Relaxed point defects in Te2Th2O2KCl (P4/nmm)

Each is one defect in a periodic cell, named by the atoms that it adds and removes. Nearby atoms may have rearranged, and its site needn't be the most stable one. Unless it was free, the lattice is the bulk crystal's, which may come from another functional.

One Cl vacancy (Cl15K16O32Te32Th32, charge +1), relaxed in r2SCAN+rVV10:
127
Lattice="8.2384 8.2384 0 -8.2384 8.2384 0 0 0 23.2834" pbc="T T T"
Te -3.083 5.149 1.074
Te 1.027 5.154 1.071
Te 5.153 5.152 1.072
Te -7.21 9.263 1.071
Te -3.086 9.264 1.074
Te 1.032 9.26 1.077
Te 5.148 9.26 1.074
Te 1.024 13.385 1.074
Th -1.033 3.091 2.55
Th -5.145 7.202 2.549
Th -1.033 15.44 2.549
Th -1.028 7.208 2.563
Th 3.089 7.207 2.563
Th -5.145 11.329 2.551
Th -1.028 11.324 2.563
Th 3.088 11.324 2.563
O -3.088 3.09 3.847
O 1.03 3.093 3.827
O -5.145 5.148 3.849
O -1.032 5.146 3.849
O 3.093 5.146 3.849
O -3.09 7.203 3.846
O 1.03 7.207 3.848
O 5.151 7.203 3.845
O -5.142 9.265 3.83
O 7.202 9.265 3.828
O -3.089 11.328 3.847
O 1.03 11.325 3.849
O -1.032 13.386 3.849
O 1.03 15.438 3.826
O -1.029 9.265 3.851
O 3.09 9.266 3.852
Th -3.089 5.147 5.119
Th 1.03 5.155 5.114
Th -7.208 9.265 5.062
Th -3.081 9.265 5.114
Th 1.031 9.265 5.133
Th 5.141 9.265 5.114
Th -3.09 13.385 5.119
Th 1.031 13.377 5.113
Te -1.017 3.073 6.656
Te -5.161 7.22 6.656
Te -1.033 7.204 6.69
Te 3.093 7.204 6.69
Te -5.164 11.31 6.654
Te -1.033 11.327 6.692
Te 3.092 11.328 6.691
Te -1.014 15.46 6.652
Cl 1.026 5.134 9.828
Cl -3.12 9.274 9.838
Cl 5.17 9.275 9.841
Cl 1.026 13.416 9.843
Cl -3.096 5.158 9.886
Cl 5.146 5.155 9.881
Cl 1.027 9.275 9.932
K -1.034 3.099 10.036
K 3.082 3.096 10.027
K -5.158 7.219 10.041
K 7.206 7.218 10.027
K -1.036 7.215 10.214
K 3.088 7.214 10.225
K -1.037 11.334 10.227
K 3.087 11.335 10.219
Cl -1 3.071 13.028
Cl 3.057 3.072 13.015
Cl -5.183 7.251 13.035
Cl 7.244 7.254 13.016
K -3.093 5.161 13.094
K 1.028 5.179 13.085
K 5.152 5.162 13.092
K -3.075 9.281 13.088
K 1.029 9.278 13.107
K 5.131 9.278 13.09
K 1.028 13.378 13.09
Cl -1.036 7.216 13.386
Cl 3.093 7.213 13.407
Cl -1.035 11.34 13.41
Cl 3.092 11.34 13.396
K 1.03 1.046 13.495
Te -3.089 5.146 16.62
Te 1.029 5.132 16.621
Te -3.105 9.264 16.621
Te 1.03 9.265 16.624
Te 5.165 9.269 16.623
Te -3.088 13.384 16.619
Te 1.033 13.401 16.622
Te -7.207 9.266 16.73
Th -1.037 3.096 18.224
Th -5.14 7.198 18.224
Th -1.03 7.206 18.193
Th 3.091 7.206 18.191
Th -5.14 11.334 18.222
Th -1.029 11.326 18.191
Th 3.091 11.325 18.191
Th -1.038 15.436 18.224
O 1.031 3.095 19.489
O -1.032 5.15 19.476
O 3.093 5.151 19.475
O -3.085 7.204 19.474
O 1.031 7.204 19.463
O 5.146 7.204 19.473
O -5.141 9.267 19.491
O -1.031 9.267 19.466
O 3.092 9.266 19.466
O 7.202 9.266 19.492
O -3.085 11.328 19.472
O 1.031 11.328 19.462
O 5.146 11.329 19.473
O -1.032 13.381 19.475
O 3.093 13.381 19.476
O 1.031 15.437 19.489
Th 1.03 9.266 20.746
Th -3.089 5.147 20.768
Th 1.031 5.152 20.763
Th -7.208 9.266 20.766
Th -3.084 9.266 20.763
Th 5.145 9.266 20.763
Th -3.089 13.385 20.766
Th 1.031 13.38 20.763
Te -1.029 3.088 22.245
Te -5.15 7.209 22.245
Te -1.022 7.206 22.246
Te 3.086 7.209 22.243
Te -5.148 11.327 22.243
Te -1.027 11.326 22.241
Te 3.088 11.319 22.238
Te -1.032 15.442 22.249

One Te vacancy (Cl16K16O32Te31Th32, charge +2), relaxed in r2SCAN+rVV10:
127
Lattice="8.2384 8.2384 0 -8.2384 8.2384 0 0 0 23.2834" pbc="T T T"
Te 1.021 1.025 0.945
Te -3.091 5.142 0.92
Te 1.025 5.144 0.917
Te 5.14 5.14 0.923
Te -3.089 9.26 0.919
Te 1.024 9.265 0.927
Te 5.146 9.27 0.917
Te 1.033 13.377 0.922
Th -1.032 3.084 2.379
Th -5.153 7.204 2.379
Th -1.032 7.205 2.389
Th 3.087 7.203 2.389
Th 7.204 7.202 2.379
Th -5.151 11.324 2.379
Th -1.033 11.324 2.388
Th 3.086 11.322 2.387
O 1.027 3.098 3.674
O -1.033 5.147 3.684
O 3.086 5.147 3.687
O -3.089 7.203 3.681
O 1.027 7.21 3.696
O 5.142 7.204 3.684
O -5.14 9.265 3.675
O -1.026 9.265 3.699
O 3.08 9.264 3.699
O 7.194 9.265 3.676
O -3.089 11.324 3.683
O 1.027 11.316 3.696
O 5.143 11.324 3.681
O -1.034 13.379 3.686
O 3.088 13.378 3.683
O 1.026 15.431 3.672
Th 1.027 1.026 4.885
Th -3.091 5.144 4.932
Th 5.145 5.144 4.932
Th 1.025 5.159 4.933
Th -3.078 9.263 4.93
Th 5.131 9.265 4.931
Th 1.027 13.368 4.929
Th 1.027 9.262 4.976
Te -1.025 3.075 6.491
Te -5.162 7.21 6.482
Te -5.162 11.313 6.489
Te -1.024 15.451 6.484
Te -1.045 7.194 6.556
Te 3.097 7.195 6.56
Te -1.043 11.334 6.557
Te 3.095 11.333 6.555
Cl 1.039 9.272 9.738
K -1.021 3.093 9.816
K -5.169 7.24 9.782
K -5.133 11.335 9.81
K -0.979 15.487 9.787
K -1.007 7.221 10.142
K 3.087 7.223 10.144
K -1.011 11.316 10.129
K 3.093 11.315 10.13
Cl -3.096 5.167 10.28
Cl -3.056 13.411 10.268
Cl 1.042 5.068 10.449
Cl -3.169 9.261 10.465
Cl 5.252 9.26 10.472
Cl 1.042 13.48 10.474
Cl 1.049 1.056 10.756
K 1.026 9.281 13.002
K -3.337 5.419 13.271
K 5.334 5.367 13.271
Cl -1.062 7.204 13.337
Cl 3.107 7.204 13.34
Cl -1.062 11.365 13.326
Cl 3.115 11.369 13.326
K 1.018 5.018 13.419
K -3.235 9.333 13.423
K 5.287 9.331 13.431
K 1.019 13.512 13.427
K -7.214 9.252 13.672
Cl -5.364 7.416 15.065
Cl 7.417 7.416 15.069
Cl -0.748 2.791 15.19
Cl -5.422 11.049 15.166
Te -3.084 5.132 16.591
Te 1.026 9.269 16.577
Te -3.096 13.372 16.591
Te 1.026 5.322 16.678
Te -2.917 9.256 16.676
Te 4.97 9.255 16.682
Te 1.028 13.219 16.673
Th -1.093 3.147 18.013
Th 3.147 3.146 18.01
Th -5.081 7.134 18.002
Th -1.102 15.373 18.002
Th -1.003 7.227 18.163
Th 3.056 7.226 18.166
Th -1.008 11.294 18.162
Th 3.062 11.293 18.162
O -7.211 7.279 19.148
O -0.954 1.019 19.154
O 1.027 3.003 19.16
O -5.23 9.257 19.154
O -3.074 3.087 19.386
O -1.038 5.125 19.39
O 3.092 5.123 19.389
O -5.146 5.166 19.381
O -3.114 7.196 19.382
O 5.168 7.195 19.382
O -3.111 11.326 19.384
O -1.039 13.404 19.38
O 1.026 7.228 19.464
O -1.01 9.263 19.462
O 3.063 9.263 19.464
O 1.027 11.302 19.457
Th -7.212 9.256 20.508
Th 1.027 5.129 20.619
Th -3.108 9.262 20.615
Th 5.161 9.26 20.615
Th 1.026 13.4 20.613
Th -3.093 5.143 20.667
Th -3.092 13.382 20.667
Th 1.026 9.264 20.755
Te -1.008 3.058 22.084
Te -5.176 7.229 22.083
Te -1.053 7.184 22.149
Te 3.103 7.185 22.146
Te 7.233 7.236 22.079
Te -5.175 11.298 22.078
Te -1.051 11.337 22.145
Te 3.106 11.342 22.146

One Th vacancy (Cl16K16O32Te32Th31, charge -4), relaxed in r2SCAN+rVV10:
127
Lattice="8.2384 8.2384 0 -8.2384 8.2384 0 0 0 23.2834" pbc="T T T"
Te -3.086 5.148 1.028
Te 1.031 5.16 0.972
Te -3.074 9.267 0.973
Te 1.034 9.265 1.017
Te 5.138 9.268 0.973
Te -3.086 13.387 1.029
Te 1.032 13.377 0.972
Te -7.204 9.265 1.067
Th -1.04 7.195 2.551
Th 3.105 7.195 2.551
Th -1.039 11.338 2.551
Th 3.105 11.339 2.551
Th -0.993 3.053 2.667
Th -5.181 7.242 2.667
Th -5.181 11.292 2.667
Th -0.993 15.481 2.668
O 1.033 3.364 3.681
O -4.87 9.267 3.681
O 6.936 9.267 3.682
O 1.033 15.17 3.681
O -1.047 5.195 3.813
O 3.112 5.195 3.813
O -3.039 7.188 3.81
O 1.033 7.21 3.797
O 5.105 7.188 3.81
O -1.023 9.267 3.798
O 3.089 9.267 3.798
O -3.039 11.347 3.81
O 1.033 11.324 3.796
O 5.105 11.346 3.81
O -1.047 13.34 3.813
O 3.112 13.339 3.812
Th -3.086 5.147 5.126
Th 1.032 5.108 5.117
Th -3.128 9.267 5.12
Th 1.033 9.267 5.063
Th 5.193 9.267 5.12
Th -3.086 13.386 5.127
Th 1.033 13.426 5.117
Te -1.081 3.138 6.583
Te -5.091 7.158 6.582
Te 7.159 7.16 6.577
Te -5.095 11.377 6.579
Te -1.005 7.231 6.669
Te 3.069 7.228 6.671
Te -1 11.304 6.671
Te 3.068 11.303 6.669
K -1.024 3.085 10.016
K 3.085 3.085 10.015
K -5.154 7.214 10.016
K 7.214 7.214 10.013
Cl 1.03 5.153 10.087
K -1.036 7.202 10.127
K 3.093 7.206 10.13
Cl -3.085 9.269 10.086
Cl 1.027 9.266 10.127
Cl 5.145 9.269 10.084
K -1.033 11.332 10.131
K 3.09 11.328 10.128
Cl 1.03 13.384 10.089
Cl 1.03 1.03 10.204
Cl -3.092 5.146 10.152
Cl 5.149 5.149 10.153
K 1.031 5.144 13.14
K -3.094 9.269 13.139
K 5.156 9.269 13.138
K 1.031 13.394 13.141
K 1.032 1.032 13.201
K -3.09 5.148 13.175
K 5.151 5.151 13.175
K 1.029 9.267 13.172
Cl -1.031 3.093 13.323
Cl 3.094 3.093 13.324
Cl -5.146 7.207 13.323
Cl 7.208 7.208 13.321
Cl -1.028 7.21 13.378
Cl 3.089 7.212 13.381
Cl -1.027 11.326 13.383
Cl 3.087 11.325 13.38
Te -3.088 5.147 16.616
Te 1.033 5.148 16.609
Te -7.207 9.267 16.622
Te -3.088 9.268 16.609
Te 1.031 9.267 16.616
Te 5.153 9.268 16.609
Te -3.087 13.387 16.617
Te 1.032 13.389 16.609
Th -1.028 3.089 18.21
Th -5.146 7.207 18.21
Th -1.028 7.207 18.204
Th 3.092 7.207 18.203
Th -5.146 11.328 18.21
Th -1.028 11.327 18.204
Th 3.092 11.327 18.204
Th -1.029 15.445 18.21
O -1.028 1.029 19.435
O -3.09 3.09 19.433
O 1.032 3.088 19.431
O -5.146 5.145 19.437
O -1.029 5.151 19.437
O 3.093 5.151 19.437
O -7.207 7.209 19.431
O -3.085 7.206 19.433
O 1.032 7.209 19.433
O 5.148 7.206 19.433
O -5.148 9.268 19.435
O -1.026 9.267 19.437
O 3.09 9.267 19.436
O -3.085 11.328 19.433
O 1.032 11.326 19.433
O -1.03 13.384 19.437
Th -3.087 5.148 20.76
Th 1.032 5.147 20.765
Th -7.207 9.267 20.757
Th -3.088 9.267 20.765
Th 1.032 9.267 20.752
Th 5.152 9.267 20.765
Th -3.088 13.386 20.76
Th 1.032 13.387 20.765
Te -1.029 3.09 22.177
Te -5.148 7.208 22.177
Te -1.027 7.207 22.181
Te 3.091 7.208 22.181
Te -5.146 11.326 22.178
Te -1.028 11.328 22.181
Te 3.092 11.327 22.181
Te -1.028 15.445 22.178

One interstitial O atom (Cl16K16O33Te32Th32, charge -2), relaxed in r2SCAN+rVV10:
129
Lattice="8.2384 8.2384 0 -8.2384 8.2384 0 0 0 23.2834" pbc="T T T"
Te -7.2 9.266 0.942
Te 5.17 9.269 0.942
Te 1.025 5.121 1.05
Te -3.056 13.412 1.048
Te -3.06 5.116 1.051
Te -3.083 9.273 1.051
Te 1.051 9.266 1.051
Te 1.027 13.419 1.051
Th 3.062 3.094 2.55
Th -1.016 7.169 2.504
Th -1.016 11.366 2.504
Th -5.175 7.203 2.55
Th 3.145 7.203 2.551
Th 3.145 11.331 2.551
Th -1.017 2.892 2.866
Th 7.222 7.404 2.866
O 0.123 1.029 3.713
O 6.08 9.267 3.714
O -5.136 5.148 3.815
O 3.102 5.149 3.814
O -1.015 5.204 3.832
O -3.069 7.22 3.806
O 1.037 7.22 3.806
O -1.016 9.268 3.804
O -3.07 11.315 3.805
O 1.037 11.315 3.805
O -1.015 13.331 3.831
O -3.21 3.283 3.856
O 1.179 3.281 3.856
O 5.028 7.012 3.855
O -5.104 9.267 3.889
O 3.071 9.267 3.89
O 1.179 15.254 3.857
Th -3.088 5.186 5.07
Th 1.057 5.185 5.069
Th -3.037 9.267 5.059
Th 1.004 9.268 5.06
Th -3.089 13.349 5.069
Th 1.057 13.349 5.069
Th -6.967 9.267 5.461
Th 4.934 9.267 5.463
Te -1.016 3.106 6.479
Te -1.017 15.427 6.479
Te -5 7.121 6.735
Te 2.967 7.121 6.736
Te -1.014 7.238 6.702
Te -1.017 11.298 6.698
Te -5.001 11.413 6.735
Te 2.965 11.413 6.738
Cl -7.161 9.268 8.8
Cl 5.128 9.266 8.809
K -1.017 3.011 9.803
K 7.223 7.283 9.804
Cl 1.061 5.132 10.014
Cl -3.07 5.161 10.007
Cl -3.067 13.371 9.998
Cl 1.062 13.4 10.009
K 3.179 7.247 10.108
K -5.184 7.28 10.104
K -5.182 11.253 10.105
K 3.177 11.283 10.111
K -0.99 7.196 10.234
Cl -3.051 9.265 10.192
Cl 1.075 9.263 10.191
K -0.987 11.333 10.217
Cl -1.027 3.013 12.786
Cl 7.213 7.276 12.787
K -3.06 5.144 13.114
K 1.02 5.129 13.119
K -3.056 13.38 13.108
K 1.023 13.397 13.114
Cl -5.151 7.223 13.187
Cl 3.115 7.203 13.195
K -3.049 9.262 13.247
K 1.025 9.255 13.246
Cl -5.151 11.305 13.188
Cl 3.113 11.317 13.199
K 1.024 1.026 13.379
K 5.163 9.262 13.376
Cl -1.01 11.342 13.505
Cl -1.015 7.178 13.554
Te -3.078 5.135 16.627
Te 1.044 5.137 16.629
Te -3.075 13.4 16.625
Te 1.045 13.401 16.626
Te -7.204 9.267 16.69
Te -3.087 9.27 16.657
Te 1.056 9.268 16.657
Te 5.173 9.267 16.689
Th -5.133 7.202 18.246
Th -1.017 7.203 18.218
Th 3.102 7.201 18.246
Th -5.133 11.336 18.246
Th -1.016 11.335 18.22
Th 3.101 11.335 18.246
Th -1.016 3.095 18.285
Th -1.016 15.441 18.285
O -1.017 1.03 19.479
O -3.094 3.1 19.477
O 1.062 3.101 19.478
O -5.136 5.149 19.479
O 3.103 5.149 19.479
O -1.017 5.17 19.471
O -7.176 7.197 19.478
O -3.071 7.203 19.471
O 1.037 7.203 19.47
O 5.144 7.197 19.478
O -5.126 9.269 19.488
O -1.017 9.269 19.469
O 3.094 9.268 19.487
O -3.071 11.335 19.471
O 1.038 11.334 19.471
O -1.016 13.367 19.471
Th 1.042 5.15 20.802
Th -3.075 5.15 20.803
Th -7.188 9.269 20.81
Th -3.073 9.268 20.778
Th 1.041 9.269 20.777
Th 5.156 9.268 20.811
Th -3.075 13.388 20.803
Th 1.044 13.387 20.803
Te -1.016 3.095 22.19
Te -5.128 7.202 22.239
Te -1.011 7.216 22.231
Te 3.089 7.199 22.238
Te -5.122 11.339 22.241
Te -1.023 11.323 22.231
Te 3.097 11.336 22.237
Te -1.015 15.442 22.19

One interstitial Cl atom (Cl17K16O32Te32Th32, charge +1), loosely relaxed in r2SCAN+rVV10:
129
Lattice="8.2384 8.2384 0 -8.2384 8.2384 0 0 0 23.2834" pbc="T T T"
Te -7.207 9.258 1.047
Te -3.082 5.122 1.085
Te 1.035 5.137 1.057
Te 5.135 5.157 1.052
Te -3.089 9.244 1.057
Te 1.052 9.241 1.052
Te 5.149 9.262 1.056
Te 1.054 13.386 1.057
Th -1.025 11.315 2.446
Th -1.005 3.059 2.545
Th 3.077 3.091 2.523
Th -5.146 7.198 2.493
Th -0.999 7.183 2.531
Th 7.199 7.214 2.524
Th 3.107 11.29 2.532
Th 3.094 7.196 2.569
O 1.044 3.073 3.828
O -1.013 5.13 3.831
O 3.082 5.128 3.823
O -7.193 7.208 3.794
O 1.024 7.188 3.827
O 5.163 7.21 3.82
O -5.156 9.244 3.798
O 7.217 9.248 3.831
O -1.011 9.262 3.769
O 3.106 9.268 3.829
O -3.068 11.323 3.76
O 1.029 11.302 3.765
O 5.162 11.307 3.83
O -1.033 13.358 3.761
O -5.129 5.191 3.863
O -3.135 7.18 3.859
Th -3.017 5.071 5.03
Th -3.053 9.292 4.987
Th 0.996 13.341 4.987
Th -3.077 13.37 5.035
Th -7.211 9.263 5.056
Th 1.036 9.256 5.057
Th 1.051 5.135 5.207
Th 5.156 9.241 5.209
Te -0.999 3.055 6.599
Te -5.15 7.18 6.617
Te -1.08 7.247 6.6
Te 3.102 7.19 6.584
Te -5.054 11.277 6.596
Te -1.02 11.305 6.592
Te 3.046 11.374 6.598
Te -0.983 15.347 6.593
Cl -6.318 8.388 8.308
Cl 1.012 5.158 8.66
Cl 5.147 9.292 8.655
K -1.217 3.292 9.913
Cl -3.297 5.388 9.888
K 3.065 7.246 9.925
K -1.056 11.371 9.93
K 2.99 3.195 10.024
K -0.982 7.183 10.017
K 7.132 7.337 10.019
K 3.152 11.313 10.016
Cl 5.138 5.191 10.147
Cl 1.009 9.325 10.123
Cl -3.141 9.291 10.237
Cl 1.024 13.454 10.232
Cl 0.812 1.277 10.542
K -5.269 7.342 10.97
Cl -1.125 3.195 12.945
Cl 3.069 7.24 12.965
Cl 3.07 3.127 13.12
Cl -1.04 7.246 13.082
Cl 7.2 7.256 13.113
Cl 3.082 11.371 13.081
K -3.178 5.27 13.172
K 0.951 9.378 13.229
K -3.03 13.357 13.249
K 1.011 5.187 13.345
K 5.121 9.298 13.348
K -3.043 9.373 13.341
K 0.932 13.348 13.338
K 0.948 1.14 13.494
Cl -5.208 7.272 14.042
Cl -1.038 11.339 14.719
Te -3.065 5.118 16.669
Te 1.03 5.129 16.7
Te 5.09 5.2 16.687
Te -3.128 9.218 16.709
Te 1.09 9.2 16.68
Te 5.162 9.259 16.701
Te 1.073 13.42 16.71
Te 1.012 1.038 16.759
Th -1.027 11.319 18.051
Th -5.141 7.192 18.227
Th -1.027 7.189 18.241
Th 3.101 11.318 18.242
Th -1.033 3.084 18.281
Th 3.092 7.199 18.281
Th -5.149 11.323 18.258
Th -1.034 15.439 18.258
O 1.032 3.089 19.534
O -5.133 5.134 19.509
O -1.029 5.142 19.525
O 3.086 5.13 19.525
O -3.081 7.185 19.506
O 1.019 7.192 19.516
O 5.161 7.205 19.523
O -5.149 9.26 19.519
O -1.022 9.269 19.462
O 3.099 9.271 19.52
O 7.201 9.258 19.538
O -3.072 11.325 19.464
O 1.021 11.313 19.46
O 5.148 11.32 19.523
O -1.034 13.364 19.468
O 1.03 15.44 19.515
Th -3.073 9.27 20.74
Th 1.02 13.363 20.74
Th -3.091 5.143 20.8
Th 1.033 5.141 20.816
Th -7.202 9.254 20.796
Th 1.017 9.274 20.754
Th 5.15 9.257 20.817
Th -3.072 13.362 20.767
Te -1.031 3.082 22.281
Te -5.149 7.192 22.258
Te -1.036 7.219 22.26
Te 3.09 7.201 22.257
Te -5.129 11.311 22.261
Te -1.024 11.31 22.255
Te 3.079 11.327 22.264
Te -1.017 15.42 22.263

One interstitial Cl atom (Cl17K16O32Te32Th32, charge -1), relaxed in r2SCAN+rVV10:
129
Lattice="8.2384 8.2384 0 -8.2384 8.2384 0 0 0 23.2834" pbc="T T T"
Te 1.028 5.141 1.044
Te -3.091 5.164 1.048
Te -7.191 9.267 1.036
Te -3.106 9.265 1.036
Te 1.019 9.266 1.023
Te 5.158 9.264 1.025
Te -3.088 13.377 1.044
Te 1.029 13.396 1.045
Th -1.009 3.069 2.511
Th -1.051 7.229 2.513
Th 3.09 7.208 2.471
Th -1.051 11.306 2.511
Th 3.091 11.327 2.47
Th -1.008 15.467 2.512
Th -5.149 7.248 2.582
Th -5.149 11.287 2.58
O 3.09 5.186 3.744
O 3.09 13.349 3.744
O -1.029 1.03 3.828
O 1.007 3.067 3.806
O -1.029 5.148 3.755
O -3.065 7.23 3.807
O 1.038 7.231 3.763
O 5.143 7.23 3.763
O -1.029 9.268 3.829
O 3.09 9.267 3.777
O -3.066 11.306 3.805
O 1.037 11.304 3.761
O 5.143 11.305 3.763
O -1.03 13.387 3.753
O 1.007 15.468 3.806
O -5.148 9.269 3.864
Th -3.082 5.129 4.997
Th 1.025 5.167 4.997
Th 5.156 5.167 4.996
Th 1.041 9.268 5.044
Th 5.14 9.268 5.044
Th 1.024 13.368 4.994
Th 1.003 1.03 5.24
Th -3.061 9.269 5.239
Te 3.091 3.23 6.466
Te -5.148 7.071 6.463
Te -1.108 3.158 6.591
Te -0.949 7.14 6.59
Te 7.129 7.132 6.59
Te 3.095 7.218 6.624
Te 3.088 11.317 6.624
Te -0.948 11.403 6.59
Cl -7.193 9.265 8.288
Cl -3.094 9.266 8.297
K -5.139 7.206 9.648
K -5.135 11.308 9.655
K -0.906 3.009 10.02
K -1.124 7.271 10.014
Cl 1.001 9.264 9.976
Cl 5.197 9.267 9.97
K -1.127 11.253 10.015
K -0.912 15.518 10.017
K 3.102 7.231 10.136
K 3.099 11.3 10.137
Cl -3.084 5.138 10.178
Cl 1.053 5.145 10.187
Cl -3.088 13.386 10.182
Cl 1.044 13.38 10.184
Cl -5.187 9.251 11.638
Cl -1.043 3.096 13.105
Cl -1.051 7.231 13.096
Cl 7.194 7.224 13.101
K 1.025 9.288 13.149
K 5.116 9.282 13.142
Cl -1.056 11.336 13.099
K 1.086 5.061 13.268
K 5.055 5.066 13.267
K -3.18 5.267 13.262
Cl 3.069 7.196 13.309
Cl 3.075 11.372 13.309
K 1.087 13.5 13.266
K 1.02 1.038 13.638
K -3.129 9.284 13.624
Cl 3.081 3.086 14.986
Cl -5.157 7.221 14.991
Te -3.017 5.071 16.69
Te 0.956 5.227 16.693
Te 5.228 5.226 16.692
Te 1.038 9.274 16.659
Te 5.141 9.265 16.659
Te 0.951 13.309 16.693
Te 0.891 1.029 16.821
Te -2.947 9.269 16.814
Th 3.091 3.117 18.043
Th -5.148 7.181 18.042
Th 3.089 7.218 18.238
Th 3.09 11.318 18.238
Th -1.05 3.096 18.285
Th -1.011 7.203 18.284
Th 7.188 7.201 18.287
Th -1.012 11.334 18.286
O -5.148 9.268 19.422
O 1.053 3.113 19.471
O -5.148 5.148 19.457
O -1.03 5.149 19.528
O 3.09 5.15 19.457
O -3.112 7.185 19.471
O 1.053 7.216 19.516
O 5.126 7.215 19.517
O -0.993 9.268 19.54
O 3.09 9.268 19.508
O 7.171 9.268 19.54
O 1.052 11.321 19.516
O 5.126 11.321 19.516
O -3.112 11.351 19.473
O -1.03 13.387 19.53
O 1.052 15.423 19.472
Th -7.168 9.267 20.699
Th -3.13 9.268 20.702
Th 1.051 5.128 20.768
Th 5.128 5.127 20.77
Th -3.11 5.17 20.77
Th 1.03 9.268 20.811
Th 5.149 9.268 20.812
Th 1.051 13.409 20.77
Te -1.008 3.091 22.229
Te -5.148 7.226 22.245
Te -1.038 7.205 22.236
Te -5.153 11.313 22.247
Te -1.037 11.332 22.236
Te -1.02 15.443 22.237
Te 3.087 7.196 22.259
Te 3.089 11.339 22.259

One interstitial K atom (Cl16K17O32Te32Th32, charge +1), relaxed in r2SCAN+rVV10:
129
Lattice="8.2384 8.2384 0 -8.2384 8.2384 0 0 0 23.2834" pbc="T T T"
Te -3.056 5.158 1.041
Te 1.062 5.155 1.037
Te -7.181 9.277 1.03
Te -3.067 9.274 1.036
Te 1.065 9.27 1.029
Te 5.179 9.271 1.038
Te -3.067 13.403 1.041
Te 1.06 13.401 1.036
Th -0.994 3.088 2.509
Th -5.131 7.227 2.528
Th -0.994 7.216 2.489
Th 3.115 7.219 2.516
Th -5.133 11.332 2.516
Th -1 11.333 2.471
Th 3.118 11.328 2.488
Th -0.999 15.467 2.519
O -1.006 1.051 3.805
O -3.067 3.084 3.788
O 1.045 3.099 3.801
O -0.99 5.162 3.79
O 3.105 5.168 3.787
O -7.203 7.223 3.763
O -3.024 7.221 3.75
O 1.048 7.222 3.806
O 5.162 7.228 3.784
O -5.129 9.3 3.768
O -0.987 9.283 3.793
O 3.111 9.284 3.809
O -3.04 11.337 3.769
O 1.051 11.319 3.789
O -1.004 13.37 3.77
O 3.113 13.357 3.752
Th -3.046 5.141 5.01
Th -3.031 9.291 5.008
Th -3.064 13.395 5.032
Th 1.043 13.364 5.005
Th 1.033 1.064 5.11
Th 1.05 5.171 5.07
Th 1.056 9.277 5.075
Th 5.161 9.283 5.073
Te -5.114 7.211 6.359
Te -5.08 11.351 6.538
Te -1.018 15.413 6.528
Te -1.033 3.13 6.616
Te 3.112 7.216 6.637
Te -1.035 7.227 6.664
Te -1.003 11.337 6.663
Te 3.103 11.367 6.659
Cl -7.062 9.1 8.77
K -4.8 6.841 9.365
Cl 5.118 9.272 9.703
K 3.059 3.08 9.805
Cl 1 5.147 9.802
K 7.175 7.196 9.785
Cl 5.124 5.132 9.908
K -0.84 2.865 10.024
Cl 0.97 9.277 10.018
K 3.056 7.215 10.131
Cl -2.912 4.93 10.171
K 3.06 11.307 10.248
K -1.052 7.188 10.297
K -1.059 11.341 10.262
Cl 1.164 13.603 10.449
Cl -3.323 9.11 10.456
K -6.31 8.318 11.569
Cl 2.787 2.906 12.798
Cl 7.301 7.427 12.77
Cl -1.297 3.31 13.012
K 0.929 5.215 13.01
K 5.061 5.155 13.042
K 5.027 9.333 12.951
K -3.375 5.387 13.198
K 0.953 9.291 13.179
Cl 3.041 7.219 13.319
Cl -1.117 11.37 13.404
Cl 2.991 11.382 13.438
Cl -1.125 7.25 13.521
K -3.198 9.327 13.458
K 0.919 13.453 13.456
K 0.537 1.409 13.978
Cl -5.406 7.424 14.257
Te 1.072 5.113 16.625
Te 5.228 9.264 16.619
Te -3.05 13.393 16.632
Te -3.038 5.134 16.661
Te -3.054 9.29 16.748
Te 1.066 9.27 16.658
Te 1.041 13.387 16.747
Te -7.15 9.262 16.943
Th -5.086 7.183 18.239
Th -0.984 7.202 18.22
Th 3.128 7.21 18.214
Th 3.134 11.32 18.222
Th -1.008 3.107 18.282
Th -0.994 11.329 18.251
Th -5.095 11.357 18.289
Th -1.018 15.434 18.288
O -1.03 1.03 19.542
O -3.065 3.089 19.5
O 1.068 3.13 19.542
O -5.101 5.141 19.503
O -0.994 5.163 19.503
O 3.131 5.17 19.5
O -7.168 7.185 19.538
O -3.046 7.195 19.5
O 1.069 7.201 19.479
O 5.169 7.207 19.496
O -5.088 9.266 19.545
O -0.986 9.261 19.506
O 3.135 9.265 19.481
O 1.073 11.32 19.503
O -3.049 11.352 19.52
O -1.016 13.386 19.522
Th -3.057 5.154 20.799
Th 1.065 5.16 20.802
Th -7.166 9.266 20.777
Th -3.052 9.264 20.788
Th 1.067 9.268 20.771
Th 5.177 9.272 20.803
Th -3.056 13.394 20.819
Th 1.072 13.388 20.788
Te -0.997 3.097 22.255
Te -5.114 7.211 22.264
Te -0.994 7.214 22.257
Te 3.116 7.22 22.261
Te -5.116 11.332 22.258
Te -0.988 11.328 22.254
Te 3.117 11.328 22.256
Te -0.995 15.452 22.257
